Relaxed structures from a DFT study of a neutral P atom on Si's site in H-covered Si(001)-2×1

They can include metastable forms and reference structures, such as a clean host or a free molecule. Learned potentials proposed many of the starting structures, and made any amorphous part.

A slab (H48PSi223), relaxed in r2SCAN+rVV10 with the first 64 atoms held:
272
Lattice="15.3748 0 0 0 15.3748 0 0 0 32.5" pbc="T T F"
H 1.133 1.922 6
H 2.711 1.922 6
H 4.977 1.922 6
H 6.554 1.922 6
H 8.82 1.922 6
H 10.398 1.922 6
H 12.664 1.922 6
H 14.242 1.922 6
H 1.133 5.766 6
H 2.711 5.766 6
H 4.977 5.766 6
H 6.554 5.766 6
H 8.82 5.766 6
H 10.398 5.766 6
H 12.664 5.766 6
H 14.242 5.766 6
H 1.133 9.609 6
H 2.711 9.609 6
H 4.977 9.609 6
H 6.554 9.609 6
H 8.82 9.609 6
H 10.398 9.609 6
H 12.664 9.609 6
H 14.242 9.609 6
H 1.133 13.453 6
H 2.711 13.453 6
H 4.977 13.453 6
H 6.554 13.453 6
H 8.82 13.453 6
H 10.398 13.453 6
H 12.664 13.453 6
H 14.242 13.453 6
Si 0 1.922 6.968
Si 3.844 1.922 6.968
Si 7.687 1.922 6.968
Si 11.531 1.922 6.968
Si 0 5.766 6.968
Si 3.844 5.766 6.968
Si 7.687 5.766 6.968
Si 11.531 5.766 6.968
Si 0 9.609 6.968
Si 3.844 9.609 6.968
Si 7.687 9.609 6.968
Si 11.531 9.609 6.968
Si 0 13.453 6.968
Si 3.844 13.453 6.968
Si 7.687 13.453 6.968
Si 11.531 13.453 6.968
Si 0 0 8.327
Si 3.844 0 8.327
Si 7.687 0 8.327
Si 11.531 0 8.327
Si 0 3.844 8.327
Si 3.844 3.844 8.327
Si 7.687 3.844 8.327
Si 11.531 3.844 8.327
Si 0 7.687 8.327
Si 3.844 7.687 8.327
Si 7.687 7.687 8.327
Si 11.531 7.687 8.327
Si 0 11.531 8.327
Si 3.844 11.531 8.327
Si 7.687 11.531 8.327
Si 11.531 11.531 8.327
Si 1.923 0.003 9.683
Si 5.765 0 9.686
Si 9.61 0 9.68
Si 13.452 0.001 9.688
Si 1.922 3.845 9.682
Si 5.766 3.844 9.686
Si 9.609 3.843 9.68
Si 13.452 3.843 9.687
Si 1.922 7.688 9.681
Si 5.766 7.689 9.686
Si 9.609 7.688 9.68
Si 13.452 7.687 9.687
Si 1.923 11.53 9.683
Si 5.765 11.532 9.686
Si 9.609 11.531 9.68
Si 13.452 11.529 9.689
Si 1.925 1.927 11.043
Si 5.765 1.923 11.047
Si 9.611 1.922 11.036
Si 1.922 5.766 11.038
Si 5.765 5.766 11.045
Si 9.61 5.765 11.034
Si 13.453 5.765 11.048
Si 1.924 9.607 11.042
Si 5.763 9.61 11.047
Si 9.609 9.609 11.036
Si 1.921 13.454 11.036
Si 5.765 13.454 11.047
Si 9.609 13.453 11.036
Si 13.453 13.452 11.047
Si 13.452 1.923 11.05
Si 13.449 9.605 11.052
Si 0.007 1.923 12.402
Si 3.844 1.928 12.409
Si 7.695 1.918 12.397
Si 11.522 1.923 12.405
Si 0.006 5.766 12.401
Si 3.839 5.767 12.401
Si 7.694 5.766 12.396
Si 11.522 5.765 12.401
Si 0.005 9.61 12.402
Si 3.841 9.606 12.409
Si 7.692 9.615 12.397
Si 11.518 9.605 12.408
Si 0.006 13.454 12.4
Si 3.836 13.454 12.4
Si 7.693 13.454 12.398
Si 11.524 13.452 12.399
Si 7.699 3.843 13.75
Si 0.01 0.001 13.759
Si 3.831 0.001 13.759
Si 7.698 0 13.759
Si 0.011 3.846 13.76
Si 11.52 3.85 13.765
Si 3.838 3.856 13.772
Si 0.009 7.688 13.76
Si 3.835 7.679 13.769
Si 7.696 7.69 13.751
Si 11.516 7.677 13.77
Si 0.009 11.532 13.759
Si 3.83 11.533 13.759
Si 7.697 11.534 13.758
Si 11.52 11.531 13.76
Si 11.522 15.373 13.759
Si 1.92 0.001 15.14
Si 13.453 0 15.096
Si 1.922 3.844 15.143
Si 5.784 3.841 15.106
Si 9.597 3.833 15.142
Si 13.453 3.843 15.099
Si 1.92 7.69 15.143
Si 5.78 7.697 15.103
Si 9.592 7.695 15.147
Si 13.452 7.689 15.099
Si 1.919 11.534 15.141
Si 5.763 11.537 15.092
Si 9.607 11.535 15.138
Si 13.452 11.533 15.096
Si 5.765 15.373 15.093
Si 9.61 15.37 15.136
Si 5.759 1.916 16.446
Si 13.454 1.92 16.446
Si 13.443 5.767 16.444
Si 5.757 9.618 16.446
Si 13.453 9.611 16.447
Si 5.761 13.456 16.447
Si 13.452 13.454 16.447
Si 1.918 1.923 16.509
Si 9.615 1.915 16.508
Si 1.926 5.767 16.505
Si 5.772 5.771 16.458
Si 9.605 5.759 16.507
Si 1.916 9.613 16.51
Si 9.612 9.617 16.51
Si 1.919 13.454 16.51
Si 9.61 13.452 16.511
Si 3.872 1.923 17.838
Si 7.655 1.929 17.819
Si 11.567 1.921 17.838
Si 15.34 1.921 17.839
P 7.655 5.767 17.837
Si 15.338 5.766 17.841
Si 3.87 9.616 17.838
Si 7.651 9.604 17.82
Si 11.566 9.615 17.838
Si 15.338 9.611 17.84
Si 3.873 13.457 17.836
Si 7.651 13.453 17.832
Si 11.565 13.455 17.837
Si 15.339 13.454 17.838
Si 3.88 5.771 17.854
Si 11.558 5.767 17.853
Si 3.888 0.002 19.197
Si 7.636 0.008 19.198
Si 11.581 0 19.198
Si 15.324 -0.001 19.197
Si 3.882 3.844 19.196
Si 11.588 3.841 19.199
Si 15.325 3.844 19.196
Si 7.645 3.854 19.189
Si 3.88 7.697 19.199
Si 7.634 7.679 19.192
Si 11.586 7.694 19.198
Si 15.322 7.688 19.196
Si 3.886 11.537 19.197
Si 7.635 11.524 19.198
Si 11.579 11.536 19.199
Si 15.324 11.533 19.197
Si 9.618 3.862 20.449
Si 9.612 7.67 20.447
Si 1.918 0.003 20.457
Si 9.607 0.001 20.451
Si 1.916 3.848 20.459
Si 1.913 7.69 20.461
Si 1.917 11.535 20.457
Si 9.606 11.533 20.451
Si 5.763 0.004 20.648
Si 5.758 3.867 20.641
Si 5.753 7.675 20.646
Si 5.761 11.534 20.649
Si 13.453 0.001 20.655
Si 13.458 3.846 20.658
Si 13.455 7.688 20.658
Si 13.452 11.534 20.655
Si 1.917 1.925 21.777
Si 9.593 1.927 21.764
Si 1.917 5.769 21.782
Si 9.607 5.767 21.789
Si 1.914 9.614 21.779
Si 9.59 9.606 21.762
Si 1.919 13.456 21.779
Si 9.605 13.454 21.776
Si 5.771 1.931 22.034
Si 5.766 9.609 22.039
Si 13.451 9.612 22.05
Si 5.763 13.456 22.046
Si 13.453 1.923 22.051
Si 5.759 5.77 22.058
Si 13.453 5.767 22.055
Si 13.453 13.455 22.054
Si 0.112 1.927 23.284
Si 3.733 1.932 23.269
Si 7.795 1.929 23.275
Si 11.409 1.929 23.265
Si 0.111 5.77 23.288
Si 3.724 5.769 23.285
Si 7.794 5.769 23.285
Si 11.419 5.766 23.287
Si 0.109 9.614 23.286
Si 3.729 9.607 23.272
Si 7.793 9.609 23.275
Si 11.407 9.602 23.263
Si 0.114 13.458 23.286
Si 3.732 13.455 23.276
Si 7.795 13.456 23.276
Si 11.415 13.453 23.277
Si 0.728 0.006 24.501
Si 3.134 0.007 24.492
Si 8.4 0.005 24.493
Si 10.804 0.006 24.488
Si 0.72 3.847 24.505
Si 3.125 3.844 24.503
Si 8.402 3.846 24.502
Si 10.806 3.842 24.5
Si 0.718 7.693 24.506
Si 3.123 7.693 24.503
Si 8.401 7.692 24.501
Si 10.806 7.69 24.499
Si 0.723 11.536 24.504
Si 3.129 11.531 24.495
Si 8.4 11.533 24.493
Si 10.804 11.525 24.486
H 0.199 0.01 25.897
H 3.677 0.011 25.883
H 7.862 0.013 25.886
H 11.345 0.02 25.879
H 0.185 3.846 25.899
H 3.669 3.84 25.893
H 7.86 3.845 25.893
H 11.347 3.833 25.892
H 0.182 7.693 25.9
H 3.665 7.694 25.894
H 7.86 7.694 25.893
H 11.347 7.697 25.891
H 0.191 11.535 25.899
H 3.672 11.526 25.886
H 7.863 11.526 25.886
H 11.347 11.507 25.877

A slab (H48PSi223), relaxed in r2SCAN+rVV10 with the first 64 atoms held:
272
Lattice="15.3748 0 0 0 15.3748 0 0 0 32.5" pbc="T T F"
H 1.133 1.922 6
H 2.711 1.922 6
H 4.977 1.922 6
H 6.554 1.922 6
H 8.82 1.922 6
H 10.398 1.922 6
H 12.664 1.922 6
H 14.242 1.922 6
H 1.133 5.766 6
H 2.711 5.766 6
H 4.977 5.766 6
H 6.554 5.766 6
H 8.82 5.766 6
H 10.398 5.766 6
H 12.664 5.766 6
H 14.242 5.766 6
H 1.133 9.609 6
H 2.711 9.609 6
H 4.977 9.609 6
H 6.554 9.609 6
H 8.82 9.609 6
H 10.398 9.609 6
H 12.664 9.609 6
H 14.242 9.609 6
H 1.133 13.453 6
H 2.711 13.453 6
H 4.977 13.453 6
H 6.554 13.453 6
H 8.82 13.453 6
H 10.398 13.453 6
H 12.664 13.453 6
H 14.242 13.453 6
Si 0 1.922 6.968
Si 3.844 1.922 6.968
Si 7.687 1.922 6.968
Si 11.531 1.922 6.968
Si 0 5.766 6.968
Si 3.844 5.766 6.968
Si 7.687 5.766 6.968
Si 11.531 5.766 6.968
Si 0 9.609 6.968
Si 3.844 9.609 6.968
Si 7.687 9.609 6.968
Si 11.531 9.609 6.968
Si 0 13.453 6.968
Si 3.844 13.453 6.968
Si 7.687 13.453 6.968
Si 11.531 13.453 6.968
Si 0 0 8.327
Si 3.844 0 8.327
Si 7.687 0 8.327
Si 11.531 0 8.327
Si 0 3.844 8.327
Si 3.844 3.844 8.327
Si 7.687 3.844 8.327
Si 11.531 3.844 8.327
Si 0 7.687 8.327
Si 3.844 7.687 8.327
Si 7.687 7.687 8.327
Si 11.531 7.687 8.327
Si 0 11.531 8.327
Si 3.844 11.531 8.327
Si 7.687 11.531 8.327
Si 11.531 11.531 8.327
Si 1.922 0 9.68
Si 5.766 0.001 9.685
Si 9.609 -0.001 9.68
Si 13.453 0 9.685
Si 1.922 3.842 9.68
Si 5.772 3.846 9.693
Si 9.604 3.844 9.685
Si 13.454 3.84 9.685
Si 1.922 7.688 9.68
Si 5.765 7.689 9.682
Si 9.61 7.686 9.676
Si 13.453 7.687 9.686
Si 1.921 11.534 9.68
Si 5.771 11.532 9.69
Si 9.603 11.528 9.687
Si 13.453 11.532 9.686
Si 1.921 1.921 11.036
Si 5.765 1.923 11.05
Si 9.612 1.921 11.038
Si 13.454 1.92 11.048
Si 1.919 5.765 11.034
Si 9.62 5.777 11.042
Si 13.458 5.763 11.044
Si 1.917 9.611 11.033
Si 9.616 9.594 11.045
Si 13.456 9.609 11.045
Si 1.921 13.454 11.037
Si 5.764 13.454 11.049
Si 9.611 13.452 11.039
Si 13.454 13.453 11.048
Si 5.758 5.781 11.055
Si 5.755 9.599 11.052
Si 0.007 1.921 12.401
Si 3.837 1.92 12.401
Si 7.694 1.93 12.397
Si 11.527 1.918 12.401
Si 0.009 5.763 12.401
Si 3.83 5.76 12.401
Si 7.698 5.771 12.405
Si 11.533 5.758 12.4
Si 0.005 9.611 12.401
Si 3.83 9.616 12.4
Si 7.688 9.605 12.404
Si 11.532 9.614 12.402
Si 7.695 13.446 12.396
Si 0.007 13.454 12.401
Si 3.835 13.455 12.401
Si 11.526 13.454 12.401
Si 3.841 7.689 13.743
Si 11.515 7.685 13.743
Si 0.011 0 13.76
Si 3.832 0 13.761
Si 7.699 0 13.762
Si 11.522 -0.001 13.761
Si 0.012 3.842 13.759
Si 3.831 3.84 13.76
Si 7.701 3.849 13.777
Si 11.525 3.839 13.761
Si 0.012 7.687 13.754
P 7.697 7.688 13.754
Si 0.011 11.533 13.758
Si 3.83 11.535 13.76
Si 7.697 11.526 13.777
Si 11.523 11.534 13.76
Si 1.922 0 15.142
Si 5.765 0.002 15.096
Si 13.454 -0.001 15.097
Si 1.921 3.842 15.142
Si 5.762 3.836 15.098
Si 9.616 3.836 15.144
Si 13.457 3.841 15.097
Si 1.931 7.686 15.144
Si 5.774 7.693 15.092
Si 9.604 7.68 15.135
Si 13.446 7.687 15.099
Si 1.92 11.533 15.142
Si 5.76 11.539 15.099
Si 9.614 11.538 15.143
Si 13.455 11.532 15.098
Si 9.611 15.373 15.141
Si 13.455 1.92 16.447
Si 5.787 5.76 16.439
Si 13.454 5.764 16.444
Si 5.782 9.619 16.443
Si 13.453 9.609 16.444
Si 13.454 13.453 16.448
Si 1.923 1.921 16.512
Si 5.768 1.918 16.451
Si 9.611 1.916 16.515
Si 1.924 5.765 16.508
Si 9.596 5.755 16.507
Si 1.923 9.61 16.508
Si 9.59 9.613 16.502
Si 1.922 13.454 16.511
Si 5.766 13.459 16.452
Si 9.608 13.456 16.515
Si 3.879 1.922 17.838
Si 7.656 1.919 17.84
Si 11.568 1.92 17.838
Si 15.343 1.921 17.838
Si 3.884 5.778 17.825
Si 7.656 5.762 17.848
Si 11.564 5.774 17.828
Si 15.343 5.765 17.836
Si 3.88 9.601 17.828
Si 7.653 9.61 17.848
Si 11.559 9.598 17.824
Si 15.341 9.606 17.836
Si 3.877 13.455 17.838
Si 7.654 13.453 17.84
Si 11.566 13.453 17.837
Si 15.342 13.451 17.838
Si 3.894 0.001 19.198
Si 7.64 -0.001 19.201
Si 11.581 -0.001 19.197
Si 15.327 -0.001 19.197
Si 7.642 3.838 19.202
Si 11.577 3.847 19.189
Si 15.329 3.843 19.194
Si 3.902 3.85 19.188
Si 3.897 7.688 19.196
Si 7.64 7.686 19.203
Si 11.578 7.687 19.195
Si 15.328 7.686 19.196
Si 3.898 11.528 19.189
Si 7.638 11.534 19.202
Si 11.572 11.525 19.187
Si 15.327 11.528 19.194
Si 1.928 3.849 20.447
Si 1.925 11.527 20.448
Si 1.923 0 20.454
Si 9.611 -0.001 20.457
Si 9.613 3.843 20.457
Si 1.924 7.687 20.453
Si 9.611 7.686 20.459
Si 9.61 11.529 20.457
Si 13.452 3.846 20.647
Si 13.45 11.524 20.645
Si 5.766 0 20.656
Si 13.454 -0.001 20.652
Si 5.767 3.844 20.656
Si 5.766 7.687 20.658
Si 13.453 7.686 20.651
Si 5.765 11.53 20.655
Si 1.927 1.926 21.77
Si 9.613 1.921 21.778
Si 1.925 5.766 21.775
Si 9.611 5.764 21.779
Si 1.925 9.609 21.775
Si 9.609 9.609 21.779
Si 1.926 13.45 21.771
Si 9.611 13.452 21.777
Si 13.453 1.923 22.044
Si 13.453 5.765 22.047
Si 13.453 9.608 22.047
Si 13.452 13.448 22.043
Si 5.767 1.922 22.052
Si 5.768 5.765 22.053
Si 5.767 9.609 22.053
Si 5.766 13.452 22.051
Si 0.115 1.925 23.27
Si 3.731 1.921 23.278
Si 7.803 1.922 23.279
Si 11.422 1.92 23.279
Si 0.114 5.766 23.274
Si 3.731 5.764 23.28
Si 7.803 5.765 23.282
Si 11.421 5.764 23.28
Si 0.114 9.609 23.275
Si 3.731 9.608 23.28
Si 7.801 9.609 23.282
Si 11.42 9.607 23.279
Si 0.113 13.45 23.27
Si 11.421 13.449 23.278
Si 3.731 13.451 23.278
Si 7.802 13.452 23.279
Si 0.716 0 24.488
Si 3.121 -0.001 24.495
Si 8.41 0 24.499
Si 0.719 3.844 24.496
Si 3.124 3.842 24.499
Si 8.41 3.843 24.502
Si 10.815 3.842 24.5
Si 0.719 7.687 24.496
Si 3.124 7.686 24.5
Si 8.409 7.687 24.502
Si 10.814 7.686 24.5
Si 0.718 11.531 24.496
Si 3.123 11.53 24.499
Si 8.408 11.531 24.501
Si 10.814 11.529 24.5
Si 10.816 15.372 24.498
H 0.174 0.002 25.88
H 7.872 0 25.892
H 0.177 3.844 25.887
H 3.662 3.842 25.892
H 7.871 3.843 25.894
H 11.355 3.842 25.892
H 0.178 7.688 25.888
H 3.661 7.686 25.893
H 7.871 7.687 25.895
H 11.354 7.686 25.893
H 0.177 11.532 25.887
H 3.661 11.529 25.892
H 7.87 11.532 25.894
H 11.354 11.528 25.892
H 3.656 15.373 25.889
H 11.354 15.37 25.891

A slab (H47PSi223), relaxed in r2SCAN+rVV10 with the first 64 atoms held:
271
Lattice="15.3748 0 0 0 15.3748 0 0 0 32.5" pbc="T T F"
H 1.133 1.922 6
H 2.711 1.922 6
H 4.977 1.922 6
H 6.554 1.922 6
H 8.82 1.922 6
H 10.398 1.922 6
H 12.664 1.922 6
H 14.242 1.922 6
H 1.133 5.766 6
H 2.711 5.766 6
H 4.977 5.766 6
H 6.554 5.766 6
H 8.82 5.766 6
H 10.398 5.766 6
H 12.664 5.766 6
H 14.242 5.766 6
H 1.133 9.609 6
H 2.711 9.609 6
H 4.977 9.609 6
H 6.554 9.609 6
H 8.82 9.609 6
H 10.398 9.609 6
H 12.664 9.609 6
H 14.242 9.609 6
H 1.133 13.453 6
H 2.711 13.453 6
H 4.977 13.453 6
H 6.554 13.453 6
H 8.82 13.453 6
H 10.398 13.453 6
H 12.664 13.453 6
H 14.242 13.453 6
Si 0 1.922 6.968
Si 3.844 1.922 6.968
Si 7.687 1.922 6.968
Si 11.531 1.922 6.968
Si 0 5.766 6.968
Si 3.844 5.766 6.968
Si 7.687 5.766 6.968
Si 11.531 5.766 6.968
Si 0 9.609 6.968
Si 3.844 9.609 6.968
Si 7.687 9.609 6.968
Si 11.531 9.609 6.968
Si 0 13.453 6.968
Si 3.844 13.453 6.968
Si 7.687 13.453 6.968
Si 11.531 13.453 6.968
Si 0 0 8.327
Si 3.844 0 8.327
Si 7.687 0 8.327
Si 11.531 0 8.327
Si 0 3.844 8.327
Si 3.844 3.844 8.327
Si 7.687 3.844 8.327
Si 11.531 3.844 8.327
Si 0 7.687 8.327
Si 3.844 7.687 8.327
Si 7.687 7.687 8.327
Si 11.531 7.687 8.327
Si 0 11.531 8.327
Si 3.844 11.531 8.327
Si 7.687 11.531 8.327
Si 11.531 11.531 8.327
Si 1.922 0 9.68
Si 5.765 0 9.687
Si 9.609 0 9.681
Si 13.453 0 9.687
Si 1.922 3.844 9.681
Si 5.765 3.844 9.688
Si 9.609 3.844 9.681
Si 13.453 3.843 9.688
Si 1.922 7.687 9.681
Si 5.765 7.687 9.688
Si 9.609 7.687 9.681
Si 13.453 7.687 9.688
Si 1.922 11.531 9.681
Si 5.765 11.531 9.688
Si 9.609 11.531 9.681
Si 13.453 11.531 9.688
Si 1.922 1.922 11.035
Si 5.765 1.921 11.049
Si 9.609 1.922 11.037
Si 13.454 1.921 11.049
Si 1.922 5.765 11.036
Si 5.765 5.765 11.049
Si 9.609 5.765 11.037
Si 13.453 5.765 11.049
Si 1.922 9.61 11.036
Si 5.765 9.609 11.049
Si 9.609 9.609 11.037
Si 13.453 9.609 11.049
Si 1.922 13.453 11.036
Si 5.765 13.453 11.049
Si 9.609 13.453 11.037
Si 13.453 13.454 11.049
Si 0.009 1.92 12.401
Si 3.835 1.922 12.401
Si 7.694 1.921 12.401
Si 11.524 1.921 12.401
Si 0.008 5.765 12.401
Si 3.836 5.765 12.401
Si 7.694 5.765 12.401
Si 11.524 5.765 12.401
Si 0.008 9.61 12.401
Si 3.836 9.61 12.402
Si 7.694 9.61 12.401
Si 11.524 9.61 12.401
Si 0.009 13.454 12.401
Si 3.835 13.454 12.401
Si 7.694 13.454 12.401
Si 11.524 13.454 12.401
Si 0.015 0 13.763
Si 3.83 0 13.761
Si 7.698 0 13.762
Si 11.521 0 13.761
Si 0.012 3.842 13.76
Si 3.831 3.843 13.76
Si 7.698 3.843 13.76
Si 11.521 3.843 13.76
Si 0.012 7.687 13.76
Si 3.832 7.688 13.76
Si 7.698 7.687 13.76
Si 11.521 7.688 13.76
Si 0.012 11.532 13.76
Si 3.831 11.532 13.76
Si 7.698 11.532 13.76
Si 11.52 11.532 13.76
Si 5.763 0 15.096
Si 9.609 0 15.143
Si 13.456 0 15.095
Si 1.921 3.842 15.144
Si 5.764 3.842 15.095
Si 9.609 3.842 15.141
Si 13.454 3.841 15.095
Si 1.922 7.687 15.144
Si 5.765 7.688 15.095
Si 9.609 7.688 15.141
Si 13.454 7.687 15.095
Si 1.921 11.533 15.144
Si 5.764 11.533 15.095
Si 9.609 11.533 15.141
Si 13.454 11.534 15.095
Si 1.924 0 15.15
Si 5.763 1.921 16.446
Si 13.455 1.92 16.446
Si 5.763 5.765 16.443
Si 13.456 5.764 16.442
Si 5.763 9.611 16.443
Si 13.456 9.611 16.442
Si 5.762 13.454 16.446
Si 13.455 13.455 16.446
Si 1.923 1.924 16.519
Si 9.609 1.922 16.512
Si 1.921 5.764 16.511
Si 9.609 5.764 16.508
Si 1.921 9.611 16.511
Si 9.609 9.611 16.508
Si 1.923 13.451 16.519
Si 9.609 13.453 16.512
Si 3.881 1.926 17.846
Si 7.65 1.92 17.836
Si 11.568 1.918 17.836
Si 15.339 1.923 17.844
Si 3.877 5.764 17.837
Si 7.652 5.764 17.832
Si 11.568 5.761 17.83
Si 15.34 5.765 17.839
Si 3.877 9.611 17.837
Si 7.652 9.612 17.832
Si 11.568 9.613 17.83
Si 15.34 9.61 17.839
Si 3.881 13.449 17.846
Si 7.65 13.456 17.836
Si 11.568 13.457 17.836
Si 15.339 13.452 17.844
Si 3.893 0 19.202
Si 7.636 0 19.199
Si 11.577 0 19.202
Si 15.323 0 19.202
Si 7.634 3.842 19.192
Si 11.585 3.84 19.192
Si 15.324 3.847 19.204
Si 3.898 3.85 19.208
Si 3.887 7.687 19.191
Si 7.635 7.688 19.186
Si 11.588 7.687 19.179
Si 15.326 7.687 19.197
Si 3.898 11.525 19.208
Si 7.634 11.533 19.192
Si 11.585 11.534 19.192
Si 15.324 11.528 19.204
Si 9.609 3.83 20.437
Si 9.617 7.687 20.424
Si 9.609 11.545 20.437
Si 1.921 0 20.458
Si 9.605 0 20.461
Si 1.922 3.846 20.459
Si 1.921 7.687 20.456
Si 1.922 11.529 20.459
Si 5.76 7.687 20.641
Si 13.451 7.687 20.65
Si 5.766 0 20.658
Si 13.449 0 20.66
Si 13.448 3.848 20.662
Si 5.776 3.854 20.668
Si 5.776 11.521 20.668
Si 13.448 11.527 20.662
Si 9.615 5.761 21.732
Si 9.615 9.613 21.732
Si 1.92 1.923 21.779
Si 9.604 1.924 21.78
Si 1.922 5.768 21.781
Si 1.922 9.607 21.78
Si 1.92 13.452 21.778
Si 9.604 13.45 21.78
Si 5.766 1.925 22.054
Si 13.448 1.924 22.056
Si 5.777 5.789 22.063
Si 13.442 5.776 22.057
Si 5.777 9.586 22.063
Si 13.442 9.599 22.057
Si 5.766 13.45 22.054
Si 13.448 13.451 22.056
Si 0.111 1.923 23.282
Si 3.729 1.923 23.281
Si 7.797 1.944 23.285
Si 11.411 1.926 23.285
Si 0.109 5.769 23.282
Si 3.733 5.771 23.285
Si 7.844 5.849 23.253
Si 11.387 5.768 23.265
Si 7.844 9.526 23.253
Si 0.109 9.606 23.281
Si 3.733 9.603 23.285
Si 11.387 9.607 23.266
Si 7.797 13.431 23.285
Si 11.411 13.449 23.285
Si 0.111 13.452 23.281
Si 3.729 13.452 23.28
Si 10.653 7.688 24.434
Si 0.718 0 24.501
Si 3.124 0 24.5
Si 8.399 0 24.5
Si 10.805 0 24.501
Si 0.719 3.846 24.5
Si 3.125 3.846 24.5
Si 8.393 3.897 24.492
Si 10.797 3.852 24.497
Si 0.716 7.687 24.506
Si 3.12 7.687 24.51
Si 0.719 11.529 24.5
Si 3.125 11.529 24.5
Si 8.393 11.478 24.492
Si 10.797 11.523 24.497
P 8.317 7.687 24.561
H 0.181 0 25.894
H 3.661 0 25.893
H 7.866 0 25.894
H 11.341 0 25.894
H 0.183 3.846 25.893
H 3.661 3.844 25.894
H 7.851 3.9 25.883
H 11.341 3.869 25.887
H 0.173 7.687 25.896
H 3.657 7.688 25.902
H 11.113 7.687 25.853
H 0.182 11.528 25.893
H 3.661 11.531 25.894
H 7.852 11.474 25.883
H 11.342 11.505 25.887
